Relaxed surfaces of Mg2Si2As3P (C2)

Miller indices refer to the conventional cell with roughly a = 12.1 Å, b = 5.9 Å, c = 5.9 Å, beta = 118.4°. A slab's termination, or an adsorbate's site, needn't be the most stable one. Unless it was free, the lattice is the bulk crystal's, which may come from another functional.

A (11-1) slab (9 As, 6 Mg, 3 P and 6 Si atoms), relaxed in r2SCAN with the first 8 atoms held:
24
Lattice="6.6905 0 0 -1.5896 6.5464 0 0 0 25.0243" pbc="T T F"
As -0.308 4.005 11.309
Si 4.139 3.307 11.421
Mg 1.573 0.045 11.52
As 4.011 0.962 11.602
As 3.204 4.242 13.375
Si 4.974 0.042 13.54
Mg 0.788 3.225 13.541
P 0.441 0.7 13.715
As 4.007 0.659 6.859
As 0.133 4.193 7.312
Mg 4.403 3.111 7.674
Si 0.524 6.469 7.755
As 0.633 0.96 9.201
Mg 3.282 6.508 9.292
Si 0.867 3.318 9.364
P 3.021 3.985 9.594
As 3.782 0.737 15.43
Si 1.538 0.036 15.592
Mg 4.005 3.308 15.729
As -0.232 4.223 15.8
Si 1.26 3.204 17.244
Mg 3.538 6.327 17.409
As 0.859 0.915 17.669
P 3.08 3.921 18.055

A (30-1) slab (18 As, 12 Mg, 6 P and 12 Si atoms), relaxed in r2SCAN:
48
Lattice="5.8866 0 0 0 15.8362 0 0 0 24.344" pbc="T T F"
As 4.362 12.1 6.861
P 4.731 7.863 7.088
As 4.062 15.775 7.057
As 4.452 3.668 7.336
Mg 3.223 5.983 7.674
Mg 3.307 9.812 7.663
Si 3.221 13.738 7.823
Si 3.147 1.868 7.936
Si 5.649 7.719 9.058
Mg 5.749 11.725 9.103
Mg 5.785 15.52 9.087
As 1.272 1.882 9.206
As 1.146 5.774 9.237
Si 5.765 3.813 9.294
As 1.292 9.537 9.33
P 1.583 13.643 9.331
As 4.29 7.669 11.02
As 4.055 11.443 11.144
P 4.55 3.577 11.197
Mg 2.841 5.499 11.241
Si 2.759 9.453 11.198
Si 2.784 13.431 11.24
As 4.294 15.246 11.243
Mg 2.9 1.627 11.305
Mg 5.843 11.224 13.039
Si 5.702 3.398 13.146
Mg 5.784 7.352 13.103
P 1.607 9.274 13.147
As 1.35 13.441 13.101
Si 5.727 15.256 13.104
As 1.112 1.408 13.2
As 1.347 5.182 13.324
As 4.235 3.315 15.014
P 4.527 15.045 15.013
As 4.089 7.078 15.107
Si 2.822 9.038 15.05
As 4.216 10.969 15.138
Mg 2.806 1.126 15.241
Si 2.706 5.132 15.286
Mg 2.842 13.168 15.257
Si 0.203 10.984 16.408
Si 0.278 14.95 16.521
Mg 0.364 3.039 16.681
Mg 0.279 6.869 16.67
As 1.508 9.183 17.008
P 1.788 4.988 17.256
As 1.119 12.913 17.287
As 1.419 0.751 17.483

A (11-1) slab (9 As, 6 Mg, 3 P and 6 Si atoms), relaxed in r2SCAN with the first 8 atoms held:
24
Lattice="6.6905 0 0 -1.5896 6.5464 0 0 0 24.9953" pbc="T T F"
As 0.693 0.971 11.309
Si 0.874 3.317 11.475
Mg 3.378 6.5 11.476
P 3.031 3.975 11.65
As -0.308 4.005 13.393
Si 4.139 3.307 13.505
Mg 1.573 0.045 13.604
As 4.011 0.962 13.686
As 3.416 4.124 6.892
P 0.582 0.533 7.417
Mg 1.115 3.064 7.605
Si 3.669 6.154 7.77
As 3.862 0.794 9.192
Si 1.623 0.033 9.335
Mg 4.129 3.414 9.378
As -0.1 4.239 9.561
As 3.173 4.258 15.413
Si 4.966 0.049 15.653
Mg 0.75 3.315 15.725
P 0.441 0.749 15.844
Si 0.18 6.147 17.202
Mg 4.351 3.133 17.406
As 3.883 0.524 17.688
As -0.052 4.142 18.139

A (101) slab (18 As, 12 Mg, 6 P and 12 Si atoms), relaxed in r2SCAN:
48
Lattice="5.8866 0 0 0 15.6789 0 0 0 24.4416" pbc="T T F"
As 4.316 0.14 6.858
As 3.954 4.433 6.993
P 4.688 12.204 7.153
As 4.274 8.535 7.347
Mg 5.454 2.428 7.576
Mg 5.588 6.271 7.741
Si 5.483 14.187 7.791
Si 5.547 10.354 7.971
Si 3.021 4.58 9.088
Mg 3.018 12.402 9.101
Mg 3.077 0.612 9.172
As 1.548 10.282 9.234
As 1.53 2.723 9.309
P 1.725 6.463 9.278
Si 2.933 8.348 9.287
As 1.307 14.331 9.349
As 4.431 4.574 11.021
P 4.714 0.835 11.169
Si 0.045 2.762 11.167
Mg 0.108 6.661 11.261
As 4.212 8.623 11.263
As 4.43 12.746 11.301
Si 0.012 14.591 11.306
Mg 0.047 10.608 11.409
Mg 2.99 1.019 13.033
Si 2.956 12.716 13.136
As 1.487 14.561 13.14
As 1.269 3.005 13.178
Mg 3.051 4.966 13.18
Si 2.988 8.865 13.274
P 1.77 10.792 13.272
As 1.488 7.054 13.42
As 4.473 8.904 15.133
As 4.25 12.975 15.093
As 4.491 1.345 15.207
Si 5.876 3.28 15.154
P 4.669 5.165 15.164
Mg 0.134 11.015 15.27
Mg 0.075 14.904 15.34
Si 0.078 7.048 15.354
Si 2.603 1.273 16.471
Mg 2.645 5.356 16.701
Si 2.539 13.119 16.65
Mg 2.51 9.199 16.865
As 1.33 3.092 17.095
P 1.744 15.103 17.289
As 1.011 7.194 17.449
As 1.372 11.487 17.584

A (210) slab (18 As, 12 Mg, 6 P and 12 Si atoms), relaxed in r2SCAN with the first 16 atoms held:
48
Lattice="5.85 0 0 0.1059 15.8117 0 0 0 24.4658" pbc="T T F"
As 5.85 7.461 11.089
Si 4.379 1.669 11.241
As 5.617 3.673 11.236
Si 4.343 5.65 11.209
As 0.233 11.578 11.238
Mg 4.466 13.621 11.243
Mg 4.362 9.615 11.302
P 5.903 15.726 11.412
As 2.872 1.747 13.054
As 3.105 5.863 13.202
Mg 1.488 7.907 13.207
Si 1.507 11.766 13.206
As 2.745 13.77 13.201
Si 1.471 15.747 13.174
Mg 1.384 3.901 13.267
P 2.925 10.012 13.376
As 0.086 3.04 6.907
As 0.516 7.169 7.056
As 5.791 15.1 7.069
P 0.152 11.418 7.444
Mg 4.746 5.276 7.694
Mg 4.854 9.139 7.706
Si 4.812 1.336 7.76
Si 4.811 13.192 7.943
As 2.884 13.21 9.13
Mg 1.445 3.533 9.167
Si 1.421 7.35 9.161
Si 1.486 11.286 9.25
As 3.084 1.455 9.302
As 2.759 9.331 9.254
Mg 1.433 15.364 9.272
P 2.904 5.617 9.439
As 5.825 11.847 15.03
As 0.093 0.186 15.128
Mg 4.294 2.175 15.241
Si 4.395 6.118 15.171
As 5.629 8.099 15.183
P 5.727 4.262 15.334
Si 4.255 10.055 15.257
Mg 4.342 13.995 15.303
Si 1.711 4.212 16.501
Si 1.84 0.24 16.647
Mg 1.81 8.335 16.79
Mg 1.874 12.21 16.802
As 3.028 6.005 17.105
As 2.677 2.3 17.368
As 3.405 10.245 17.386
P 2.999 14.419 17.458
